Relaxed structures from a DFT study of these cases:
- bis(cyclopentadienyl)dihydridomolybdenum adsorbed on a full inhibitor layer of aniline (bound by aniline → C6H6N* + ½ H2; 4.5 per nm²) on bare TiN(100)
- the reaction MoCp2H2 → MoH2(C5H5)* + C5H5* (MoCp2H2 = bis(cyclopentadienyl)dihydridomolybdenum) at a full inhibitor layer of aniline (bound by aniline → C6H6N* + ½ H2; 4.5 per nm²) on bare TiN(100)
- the reaction [C6H6N]* + MoCp2H2 → H* + [C6H6N]MoH(C5H5)2 (MoCp2H2 = bis(cyclopentadienyl)dihydridomolybdenum) at a full inhibitor layer of aniline (bound by aniline → C6H6N* + ½ H2; 4.5 per nm²) on bare TiN(100)
- bis(cyclopentadienyl)dihydridomolybdenum adsorbed on a full inhibitor layer of aniline (bound by aniline → C6H6N* + ½ H2; 4.5 per nm²), less one molecule per cell, on bare TiN(100)
- the reaction [C6H5N]H* + MoCp2H2 → [C6H5N]MoH(C5H5)2* + H2 (MoCp2H2 = bis(cyclopentadienyl)dihydridomolybdenum) at a full inhibitor layer of aniline (bound by aniline → C6H6N* + ½ H2; 4.5 per nm²), less one molecule per cell, on bare TiN(100)

They can include metastable forms and reference structures, such as a clean host or a free molecule. Learned potentials proposed many of the starting structures, and made any amorphous part.

A slab (C52H54MoN87Ti80), relaxed in r2SCAN+rVV10 with the first 80 atoms held:
274
Lattice="13.3585 0 0 0 13.3585 0 0 0 30" pbc="T T F"
N 0 0 6
N 6.679 0 6
Ti 4.676 0.668 6
Ti 11.355 0.668 6
N 2.672 1.336 6
N 9.351 1.336 6
Ti 0.668 2.004 6
Ti 7.347 2.004 6
N 5.343 2.672 6
N 12.023 2.672 6
Ti 3.34 3.34 6
Ti 10.019 3.34 6
N 1.336 4.008 6
N 8.015 4.008 6
Ti 6.011 4.676 6
Ti 12.691 4.676 6
N 4.008 5.343 6
N 10.687 5.343 6
Ti 2.004 6.011 6
Ti 8.683 6.011 6
N 0 6.679 6
N 6.679 6.679 6
Ti 4.676 7.347 6
Ti 11.355 7.347 6
N 2.672 8.015 6
N 9.351 8.015 6
Ti 0.668 8.683 6
Ti 7.347 8.683 6
N 5.343 9.351 6
N 12.023 9.351 6
Ti 3.34 10.019 6
Ti 10.019 10.019 6
N 1.336 10.687 6
N 8.015 10.687 6
Ti 6.011 11.355 6
Ti 12.691 11.355 6
N 4.008 12.023 6
N 10.687 12.023 6
Ti 2.004 12.691 6
Ti 8.683 12.691 6
Ti 0 0 8.112
Ti 6.679 0 8.112
N 4.676 0.668 8.112
N 11.355 0.668 8.112
Ti 2.672 1.336 8.112
Ti 9.351 1.336 8.112
N 0.668 2.004 8.112
N 7.347 2.004 8.112
Ti 5.343 2.672 8.112
Ti 12.023 2.672 8.112
N 3.34 3.34 8.112
N 10.019 3.34 8.112
Ti 1.336 4.008 8.112
Ti 8.015 4.008 8.112
N 6.011 4.676 8.112
N 12.691 4.676 8.112
Ti 4.008 5.343 8.112
Ti 10.687 5.343 8.112
N 2.004 6.011 8.112
N 8.683 6.011 8.112
Ti 0 6.679 8.112
Ti 6.679 6.679 8.112
N 4.676 7.347 8.112
N 11.355 7.347 8.112
Ti 2.672 8.015 8.112
Ti 9.351 8.015 8.112
N 0.668 8.683 8.112
N 7.347 8.683 8.112
Ti 5.343 9.351 8.112
Ti 12.023 9.351 8.112
N 3.34 10.019 8.112
N 10.019 10.019 8.112
Ti 1.336 10.687 8.112
Ti 8.015 10.687 8.112
N 6.011 11.355 8.112
N 12.691 11.355 8.112
Ti 4.008 12.023 8.112
Ti 10.687 12.023 8.112
N 2.004 12.691 8.112
N 8.683 12.691 8.112
N -0.001 0.005 10.245
Ti 4.693 0.658 10.226
Ti 11.353 0.652 10.229
N 2.675 1.329 10.239
N 9.353 1.331 10.248
Ti 0.68 2.027 10.225
Ti 7.356 2.002 10.245
N 5.341 2.677 10.239
N 12.016 2.676 10.244
Ti 3.314 3.347 10.224
Ti 9.99 3.356 10.227
Ti 6.057 4.684 10.228
Ti 12.725 4.69 10.228
N 4.006 5.342 10.248
N 10.684 5.344 10.25
Ti 1.957 5.998 10.219
Ti 8.641 5.999 10.223
Ti 4.697 7.329 10.212
Ti 11.375 7.332 10.224
N 2.677 8.006 10.229
N 9.356 8.01 10.241
Ti 0.67 8.683 10.233
Ti 7.353 8.682 10.224
N 12.015 9.349 10.24
N 5.342 9.358 10.235
Ti 3.318 10.033 10.207
Ti 9.994 10.042 10.231
Ti 12.722 11.339 10.223
Ti 6.054 11.374 10.234
N 4.015 12.023 10.243
Ti 1.987 12.68 10.23
Ti 8.65 12.679 10.23
N 6.68 0.01 10.266
N 1.336 4.006 10.254
N 8.017 4 10.261
N 6.676 6.686 10.254
N 13.354 6.686 10.261
N 1.34 10.681 10.255
N 8.017 10.682 10.258
N 10.688 12.021 10.256
Ti 9.363 1.336 12.239
Ti 5.351 2.664 12.22
Ti 12.036 2.66 12.227
Ti 3.996 5.345 12.24
Ti 10.675 5.341 12.241
Ti 2.666 8.019 12.21
Ti 9.338 8.02 12.232
Ti 5.35 9.346 12.213
Ti 12.039 9.352 12.226
Ti 4 12.03 12.237
N 4.647 0.672 12.323
N 11.357 0.667 12.343
Ti 2.646 1.342 12.254
N 0.658 1.994 12.342
N 3.363 3.339 12.325
N 6 4.68 12.319
N 12.678 4.678 12.342
N 2.012 6.016 12.331
N 8.686 6.023 12.321
N 4.637 7.349 12.304
N 11.322 7.346 12.326
N 0.676 8.693 12.347
N 7.347 8.684 12.323
N 3.375 9.999 12.297
N 10.04 10.008 12.343
N 12.697 11.343 12.325
N 6.007 11.36 12.344
Ti 10.692 12.024 12.28
N 8.696 12.693 12.337
Ti 13.341 13.34 12.252
N 7.352 2.015 12.367
N 10.035 3.328 12.364
N 2.004 12.7 12.35
Ti 1.36 4.004 12.509
Ti 6.635 6.685 12.478
Ti 13.326 6.662 12.52
Ti 1.392 10.687 12.498
Ti 8.044 10.68 12.518
Ti 6.654 13.344 12.522
Ti 8.039 4.009 12.577
H 3.141 1.912 14.293
H 2.618 8.278 14.412
H 9.662 8.503 14.434
N 6.527 0.169 14.512
N 1.394 3.952 14.482
N 8.044 4.294 14.515
H 5.081 4.574 14.475
N 13.23 6.842 14.489
N 6.454 6.887 14.459
N 8.052 10.662 14.504
N 1.704 10.816 14.474
H 7.762 5.274 14.61
H 5.268 11.159 14.565
H 11.767 4.593 14.653
H 6.924 1.06 14.801
H 0.435 7.645 14.765
H 6.961 7.707 14.784
H 1.654 11.779 14.796
H 0.946 4.767 14.895
H 7.598 11.503 14.852
H 8.798 1.834 15.054
H 10.446 10.881 15.142
H 13.107 11.245 15.107
C 2.474 1.877 15.156
C 10.956 11.83 15.189
C 12.373 12.019 15.225
C 12.612 0.063 15.327
C 10.322 13.112 15.322
H 9.256 13.273 15.319
H 0.217 0.546 15.414
C 11.359 0.726 15.408
C 1.642 2.989 15.419
C 5.008 5.151 15.392
C 9.099 8.637 15.359
C 2.349 8.655 15.396
H 11.222 1.789 15.534
C 5.684 6.383 15.484
C 8.31 9.795 15.53
C 1.9 9.979 15.543
C 5.248 11.699 15.505
C 11.813 5.174 15.571
C 12.555 6.373 15.59
C 5.879 12.958 15.586
C 8.17 3.744 15.762
H 3.341 0.055 15.881
C 8.567 2.414 15.941
C 2.686 0.887 16.111
H 9.881 6.836 16.205
H 2.864 6.793 16.303
H 3.95 3.604 16.424
C 9.287 7.723 16.386
C 4.416 4.578 16.511
C 2.537 7.811 16.476
H 4.303 10.096 16.552
C 4.717 11.092 16.634
C 1.091 3.081 16.716
H 10.697 3.738 16.709
C 11.24 4.674 16.735
C 5.637 7.051 16.723
C 5.862 0.248 16.84
H 7.627 5.542 16.814
C 12.627 7.073 16.814
H 6.104 8.024 16.802
H 13.159 8.018 16.841
C 7.814 10.031 16.833
H 6.285 1.242 16.921
C 7.915 4.506 16.92
C 1.673 10.422 16.864
H 0.477 3.94 16.96
H 7.255 10.939 17.018
H 1.334 11.442 17.021
C 8.683 1.863 17.209
Mo 11.517 12.633 17.22
H 8.994 0.834 17.321
C 2.104 0.984 17.366
C 8.731 7.946 17.639
H 10.343 9.976 17.576
H 13.019 13.236 17.612
H 11.271 0.854 17.731
C 1.322 2.101 17.663
C 4.452 5.216 17.745
C 5.062 6.465 17.835
C 2.31 8.271 17.768
C 11.367 5.353 17.942
C 8.017 9.122 17.856
C 1.889 9.585 17.947
C 4.751 11.727 17.87
C 12.055 6.564 17.966
C 5.318 12.997 17.956
H 2.276 0.212 18.106
C 8.025 3.952 18.18
C 10.712 10.785 18.183
C 8.41 2.623 18.34
H 8.88 7.226 18.434
H 12.869 10.248 18.422
H 0.868 2.199 18.642
H 4.01 4.746 18.615
H 2.456 7.611 18.614
C 12.062 10.932 18.618
H 8.885 12.04 18.565
H 4.337 11.241 18.745
C 9.943 11.878 18.699
H 10.919 4.948 18.84
H 5.08 6.999 18.78
H 7.609 9.338 18.838
H 5.328 0.17 18.902
H 12.14 7.126 18.89
H 1.726 9.966 18.95
H 7.807 4.568 19.046
H 8.495 2.184 19.327
C 12.122 12.12 19.402
C 10.825 12.691 19.454
H 13.002 12.522 19.877
H 10.561 0.248 19.959

A slab (C52H54MoN87Ti80), relaxed in r2SCAN+rVV10 with the first 80 atoms held:
274
Lattice="13.3585 0 0 0 13.3585 0 0 0 30" pbc="T T F"
N 0 0 6
N 6.679 0 6
Ti 4.676 0.668 6
Ti 11.355 0.668 6
N 2.672 1.336 6
N 9.351 1.336 6
Ti 0.668 2.004 6
Ti 7.347 2.004 6
N 5.343 2.672 6
N 12.023 2.672 6
Ti 3.34 3.34 6
Ti 10.019 3.34 6
N 1.336 4.008 6
N 8.015 4.008 6
Ti 6.011 4.676 6
Ti 12.691 4.676 6
N 4.008 5.343 6
N 10.687 5.343 6
Ti 2.004 6.011 6
Ti 8.683 6.011 6
N 0 6.679 6
N 6.679 6.679 6
Ti 4.676 7.347 6
Ti 11.355 7.347 6
N 2.672 8.015 6
N 9.351 8.015 6
Ti 0.668 8.683 6
Ti 7.347 8.683 6
N 5.343 9.351 6
N 12.023 9.351 6
Ti 3.34 10.019 6
Ti 10.019 10.019 6
N 1.336 10.687 6
N 8.015 10.687 6
Ti 6.011 11.355 6
Ti 12.691 11.355 6
N 4.008 12.023 6
N 10.687 12.023 6
Ti 2.004 12.691 6
Ti 8.683 12.691 6
Ti 0 0 8.112
Ti 6.679 0 8.112
N 4.676 0.668 8.112
N 11.355 0.668 8.112
Ti 2.672 1.336 8.112
Ti 9.351 1.336 8.112
N 0.668 2.004 8.112
N 7.347 2.004 8.112
Ti 5.343 2.672 8.112
Ti 12.023 2.672 8.112
N 3.34 3.34 8.112
N 10.019 3.34 8.112
Ti 1.336 4.008 8.112
Ti 8.015 4.008 8.112
N 6.011 4.676 8.112
N 12.691 4.676 8.112
Ti 4.008 5.343 8.112
Ti 10.687 5.343 8.112
N 2.004 6.011 8.112
N 8.683 6.011 8.112
Ti 0 6.679 8.112
Ti 6.679 6.679 8.112
N 4.676 7.347 8.112
N 11.355 7.347 8.112
Ti 2.672 8.015 8.112
Ti 9.351 8.015 8.112
N 0.668 8.683 8.112
N 7.347 8.683 8.112
Ti 5.343 9.351 8.112
Ti 12.023 9.351 8.112
N 3.34 10.019 8.112
N 10.019 10.019 8.112
Ti 1.336 10.687 8.112
Ti 8.015 10.687 8.112
N 6.011 11.355 8.112
N 12.691 11.355 8.112
Ti 4.008 12.023 8.112
Ti 10.687 12.023 8.112
N 2.004 12.691 8.112
N 8.683 12.691 8.112
N 0 0.005 10.24
Ti 4.702 0.654 10.219
Ti 11.36 0.657 10.222
N 2.678 1.329 10.238
N 9.352 1.332 10.246
Ti 0.677 2.025 10.225
N 5.341 2.679 10.245
N 12.017 2.677 10.242
Ti 3.316 3.353 10.221
Ti 9.991 3.354 10.225
Ti 6.057 4.686 10.232
Ti 12.729 4.683 10.23
N 10.685 5.342 10.248
Ti 1.958 6 10.22
Ti 8.639 5.999 10.221
Ti 4.697 7.332 10.219
Ti 11.378 7.328 10.217
N 2.677 8.006 10.233
N 9.357 8.01 10.236
Ti 0.671 8.678 10.227
Ti 7.349 8.685 10.225
N 12.015 9.349 10.236
N 5.338 9.359 10.239
Ti 3.311 10.032 10.221
Ti 9.991 10.04 10.22
Ti 12.732 11.342 10.225
Ti 6.054 11.371 10.237
N 4.012 12.022 10.245
N 10.688 12.023 10.247
Ti 1.981 12.675 10.232
Ti 8.641 12.685 10.227
N 6.678 0.01 10.269
Ti 7.351 2.006 10.252
N 1.338 4.006 10.255
N 8.016 3.999 10.265
N 4.008 5.344 10.25
N 6.676 6.688 10.258
N 13.354 6.682 10.258
N 1.339 10.679 10.258
N 8.018 10.684 10.256
Ti 2.668 1.348 12.224
Ti 9.357 1.339 12.237
Ti 5.349 2.67 12.229
Ti 12.033 2.655 12.231
Ti 4.001 5.347 12.239
Ti 10.678 5.338 12.236
Ti 2.661 8.017 12.221
Ti 9.347 8.02 12.218
Ti 5.351 9.35 12.22
Ti 12.03 9.348 12.22
Ti 3.982 12.024 12.239
Ti 10.698 12.031 12.244
N 4.642 0.673 12.314
N 11.35 0.665 12.315
N 0.671 2.001 12.338
N 3.361 3.331 12.339
N 10.04 3.323 12.348
N 5.999 4.685 12.343
N 12.68 4.675 12.346
N 2.013 6.017 12.318
N 8.694 6.022 12.314
N 4.643 7.348 12.321
N 11.322 7.345 12.322
N 0.668 8.675 12.324
N 7.356 8.696 12.315
N 3.356 10.009 12.336
N 10.045 10.012 12.334
N 12.69 11.343 12.331
N 6.007 11.356 12.344
N 8.695 12.703 12.334
Ti 13.348 13.344 12.265
N 7.345 2.013 12.39
N 2.007 12.695 12.364
Ti 1.366 3.996 12.529
Ti 6.65 6.695 12.496
Ti 13.321 6.661 12.513
Ti 1.362 10.664 12.53
Ti 8.064 10.683 12.521
Ti 6.635 13.327 12.54
Ti 8.043 4.016 12.565
H 2.923 8.324 14.39
N 6.406 0.052 14.528
H 2.589 1.669 14.511
N 1.463 4.105 14.493
N 8.165 4.323 14.513
N 13.248 6.83 14.485
N 6.62 7.023 14.464
H 9.639 8.496 14.466
N 1.411 10.593 14.523
N 8.17 10.758 14.495
H 5.322 4.701 14.643
H 8.066 5.331 14.632
H 5.32 10.946 14.573
H 11.806 4.56 14.669
H 7.109 7.882 14.703
H 6.687 0.981 14.83
H 1.115 5.024 14.767
H 0.444 7.642 14.753
H 7.722 11.622 14.798
H 0.803 13.244 14.807
C 13.102 0.066 14.934
H 0.983 11.415 14.931
H 8.388 1.726 14.984
H 12.165 11.374 15.024
C 12.546 1.361 15.117
H 13.098 2.288 15.083
C 12.062 12.444 15.12
C 11.171 1.22 15.396
C 2.495 8.563 15.362
C 9.296 8.818 15.448
C 10.858 13.176 15.4
C 2.433 2.113 15.493
C 1.777 9.759 15.55
C 5.261 11.478 15.514
H 10.484 2.028 15.565
C 1.857 3.393 15.594
C 11.913 5.11 15.6
C 5.34 5.274 15.565
C 12.641 6.317 15.608
C 6.001 6.516 15.583
C 8.578 10.025 15.576
H 9.884 12.735 15.561
C 5.78 12.786 15.593
C 8.219 3.724 15.742
C 8.311 2.332 15.881
H 3.338 6.798 16.224
H 10.164 7.115 16.401
C 2.803 7.719 16.419
H 3.193 0.385 16.491
C 9.634 8.047 16.549
C 2.784 1.38 16.612
H 4.412 9.814 16.554
C 4.771 10.832 16.641
H 4.385 3.737 16.701
C 4.842 4.718 16.733
C 5.694 0.072 16.845
H 10.883 3.636 16.769
C 11.417 4.577 16.782
C 12.79 6.977 16.844
C 6.078 7.203 16.811
H 6.571 8.17 16.843
H 6.008 1.105 16.925
C 1.666 3.906 16.895
C 8.188 4.491 16.926
H 8.142 5.57 16.851
H 13.31 7.926 16.862
C 1.438 10.085 16.882
C 8.275 10.443 16.893
H 1.219 4.888 17.009
H 7.709 11.361 17.029
Mo 12.275 0.145 17.1
C 8.354 1.735 17.133
H 0.904 11.014 17.06
H 0.506 12.997 17.084
H 8.425 0.656 17.2
H 13.159 1.541 17.343
C 2.454 8.062 17.72
C 9.307 8.47 17.833
C 2.608 1.913 17.885
C 4.949 5.395 17.944
C 1.786 9.264 17.939
C 4.761 11.462 17.88
C 2.041 3.179 18.011
C 11.608 5.224 17.998
C 12.294 6.435 18.015
C 5.563 6.645 17.968
C 8.637 9.681 17.991
C 5.218 12.773 17.966
C 8.192 3.888 18.168
C 8.268 2.501 18.289
H 9.771 12.483 18.25
H 11.875 10.819 18.391
H 2.705 7.401 18.539
C 11.879 11.868 18.645
C 10.763 12.761 18.571
H 9.573 7.862 18.689
H 2.886 1.337 18.759
H 4.39 10.939 18.754
H 11.218 4.79 18.911
H 4.563 4.948 18.852
H 12.441 6.969 18.948
H 5.647 7.194 18.9
H 1.515 9.557 18.949
H 5.19 13.304 18.912
C 11.188 0.699 19.006
H 1.881 3.609 18.994
H 8.373 10.03 18.984
H 10.582 1.587 19.074
H 8.135 4.511 19.054
C 12.982 12.615 19.138
H 8.257 2.027 19.263
H 0.621 12.236 19.298
C 12.564 0.592 19.355
H 13.19 1.398 19.702

A slab (C52H54MoN87Ti80), relaxed in r2SCAN+rVV10 with the first 80 atoms held:
274
Lattice="13.3585 0 0 0 13.3585 0 0 0 30" pbc="T T F"
N 0 0 6
N 6.679 0 6
Ti 4.676 0.668 6
Ti 11.355 0.668 6
N 2.672 1.336 6
N 9.351 1.336 6
Ti 0.668 2.004 6
Ti 7.347 2.004 6
N 5.343 2.672 6
N 12.023 2.672 6
Ti 3.34 3.34 6
Ti 10.019 3.34 6
N 1.336 4.008 6
N 8.015 4.008 6
Ti 6.011 4.676 6
Ti 12.691 4.676 6
N 4.008 5.343 6
N 10.687 5.343 6
Ti 2.004 6.011 6
Ti 8.683 6.011 6
N 0 6.679 6
N 6.679 6.679 6
Ti 4.676 7.347 6
Ti 11.355 7.347 6
N 2.672 8.015 6
N 9.351 8.015 6
Ti 0.668 8.683 6
Ti 7.347 8.683 6
N 5.343 9.351 6
N 12.023 9.351 6
Ti 3.34 10.019 6
Ti 10.019 10.019 6
N 1.336 10.687 6
N 8.015 10.687 6
Ti 6.011 11.355 6
Ti 12.691 11.355 6
N 4.008 12.023 6
N 10.687 12.023 6
Ti 2.004 12.691 6
Ti 8.683 12.691 6
Ti 0 0 8.112
Ti 6.679 0 8.112
N 4.676 0.668 8.112
N 11.355 0.668 8.112
Ti 2.672 1.336 8.112
Ti 9.351 1.336 8.112
N 0.668 2.004 8.112
N 7.347 2.004 8.112
Ti 5.343 2.672 8.112
Ti 12.023 2.672 8.112
N 3.34 3.34 8.112
N 10.019 3.34 8.112
Ti 1.336 4.008 8.112
Ti 8.015 4.008 8.112
N 6.011 4.676 8.112
N 12.691 4.676 8.112
Ti 4.008 5.343 8.112
Ti 10.687 5.343 8.112
N 2.004 6.011 8.112
N 8.683 6.011 8.112
Ti 0 6.679 8.112
Ti 6.679 6.679 8.112
N 4.676 7.347 8.112
N 11.355 7.347 8.112
Ti 2.672 8.015 8.112
Ti 9.351 8.015 8.112
N 0.668 8.683 8.112
N 7.347 8.683 8.112
Ti 5.343 9.351 8.112
Ti 12.023 9.351 8.112
N 3.34 10.019 8.112
N 10.019 10.019 8.112
Ti 1.336 10.687 8.112
Ti 8.015 10.687 8.112
N 6.011 11.355 8.112
N 12.691 11.355 8.112
Ti 4.008 12.023 8.112
Ti 10.687 12.023 8.112
N 2.004 12.691 8.112
N 8.683 12.691 8.112
Ti 4.707 0.669 10.239
Ti 11.371 0.658 10.243
N 2.68 1.331 10.247
N 9.356 1.328 10.247
Ti 0.684 2.045 10.216
Ti 7.351 2.006 10.243
N 12.015 2.664 10.233
Ti 9.999 3.349 10.227
Ti 3.308 3.351 10.241
N 1.337 4.01 10.235
Ti 12.715 4.646 10.217
Ti 6.043 4.684 10.239
N 4.012 5.34 10.232
N 10.686 5.344 10.235
Ti 1.982 5.976 10.219
Ti 8.641 5.997 10.221
N 13.353 6.682 10.232
Ti 4.703 7.33 10.209
Ti 11.352 7.358 10.218
N 2.669 8.006 10.232
N 9.349 8.01 10.233
Ti 0.647 8.718 10.221
Ti 7.352 8.687 10.226
N 5.339 9.36 10.231
Ti 3.309 10.033 10.224
Ti 10.025 10.029 10.24
Ti 12.714 11.312 10.244
Ti 6.049 11.369 10.228
N 4.01 12.028 10.244
Ti 1.979 12.682 10.24
Ti 8.643 12.68 10.234
N -0.001 13.354 10.25
N 6.678 0.008 10.267
N 5.338 2.683 10.251
N 8.017 4 10.259
N 6.676 6.683 10.27
N 12.013 9.345 10.264
N 1.337 10.689 10.259
N 8.023 10.683 10.265
N 10.689 12.023 10.25
Ti 3.996 5.34 12.219
Ti 10.695 5.327 12.244
Ti 13.336 6.67 12.218
Ti 2.681 8.025 12.21
Ti 9.346 8.012 12.219
Ti 5.341 9.34 12.199
Ti 3.997 12.033 12.241
Ti 10.694 12.019 12.247
N 4.658 0.674 12.339
N 11.347 0.655 12.337
Ti 2.642 1.384 12.255
Ti 9.358 1.351 12.254
N 0.675 2.009 12.263
N 7.346 2.023 12.34
Ti 5.37 2.68 12.257
Ti 12.058 2.658 12.255
N 10.046 3.322 12.326
N 12.676 4.682 12.314
N 1.99 6 12.331
N 8.686 6.028 12.303
N 4.649 7.349 12.317
N 11.334 7.317 12.303
N 0.679 8.655 12.316
N 7.343 8.693 12.292
N 3.351 10.003 12.333
N 10.029 10.002 12.35
N 2.015 12.697 12.334
Ti 0.005 13.346 12.282
N 3.337 3.356 12.38
N 6.001 4.694 12.389
N 6.001 11.338 12.351
N 12.686 11.351 12.374
N 8.696 12.692 12.356
Ti 6.65 0.006 12.525
Ti 8.041 4.024 12.495
Ti 6.651 6.662 12.542
Ti 12.016 9.288 12.525
Ti 1.362 10.674 12.483
Ti 8.032 10.695 12.508
Ti 1.304 4.11 12.763
H 4.797 2.014 14.294
H 1.851 7.423 14.255
H 11.199 5.556 14.403
H 6.898 8.105 14.363
H 4.063 10.811 14.4
N 6.627 0.069 14.514
H 8.564 1.603 14.499
N 8.33 4.243 14.455
H 10.564 5.141 14.453
N 6.694 7.117 14.512
N 12.199 8.958 14.502
N 1.391 10.647 14.518
N 8.02 10.636 14.532
H 10.653 11.219 14.474
H 3.561 5.284 14.612
H 9.741 7.818 14.631
N 1.079 4.299 14.665
H 8.22 5.218 14.726
H 13.185 9.038 14.736
H 11.949 3.202 14.807
H 11.503 0.779 14.921
C 12.524 1.13 14.922
C 12.778 2.496 14.857
C 0.751 2.979 14.908
H 7.096 10.392 14.881
H 0.433 10.658 14.859
H 7.239 12.702 14.883
C 0.214 0.215 14.975
H 0.009 12.515 15.021
C 1.532 0.678 15.104
C 1.784 2.033 15.097
H 2.788 2.405 15.218
C 2.367 7.12 15.152
H 2.351 13.338 15.221
C 5.273 1.937 15.268
C 9.044 2.113 15.334
C 3.256 6.022 15.34
C 3.634 11.073 15.362
C 10.166 11.371 15.434
C 6.164 0.879 15.513
C 8.897 3.506 15.452
C 2.24 10.954 15.545
H 0.038 6.448 15.561
C 10.214 8.031 15.587
C 11.499 8.592 15.628
C 8.815 11.003 15.59
C 6.397 6.994 15.855
H 4.137 3.558 16.045
H 6.733 4.871 16.043
H 5.807 9.057 16.052
H 5.519 11.607 16.194
H 9.593 0.288 16.271
C 4.837 2.77 16.286
C 9.554 1.361 16.376
Mo 1.222 5.641 16.447
C 2.12 7.714 16.427
C 4.464 11.477 16.396
H 11.984 11.979 16.373
C 10.942 11.733 16.524
C 6.543 5.795 16.573
C 6.027 8.14 16.592
H 1.565 8.616 16.61
H 12.325 3.583 16.688
C 9.335 4.101 16.658
C 3.547 5.918 16.703
H 8.523 7.329 16.683
H 9.24 5.174 16.774
C 9.517 7.744 16.75
C 1.753 11.212 16.849
C 6.564 0.699 16.856
C 12.046 8.814 16.91
C 8.307 11.027 16.909
H 13.028 9.266 16.977
H 0.684 11.147 17.029
H 7.285 10.704 17.078
H 7.254 13.255 17.084
H 4.171 5.182 17.172
C 12.908 4.247 17.294
H 11.637 6.067 17.278
C 2.861 6.967 17.375
C 9.969 1.955 17.561
C 5.246 2.579 17.597
C 12.527 5.563 17.618
C 9.844 3.336 17.692
C 3.963 11.744 17.664
C 10.414 11.779 17.807
C 6.119 1.526 17.867
H 1.299 2.977 17.901
C 0.794 3.93 17.913
C 2.595 11.596 17.878
C 6.493 5.794 17.96
C 10.062 8.004 18.002
C 5.938 8.124 17.971
C 9.084 11.412 17.986
C 11.338 8.551 18.066
H 10.356 1.347 18.37
H 4.888 3.223 18.391
C 0.175 6.11 18.442
H 2.919 7.172 18.431
H 6.686 4.862 18.48
H 5.66 9.033 18.495
H 4.62 12.085 18.455
H 10.155 3.827 18.608
C 1.174 5.1 18.635
H 11.033 12.063 18.648
C 6.207 6.952 18.678
H 0.191 7.111 18.84
H 6.463 1.35 18.881
H 9.489 7.799 18.898
H 2.173 11.804 18.856
H 11.779 8.793 19.028
H 8.648 11.409 18.979
H 2.057 5.196 19.246
H 6.183 6.94 19.761
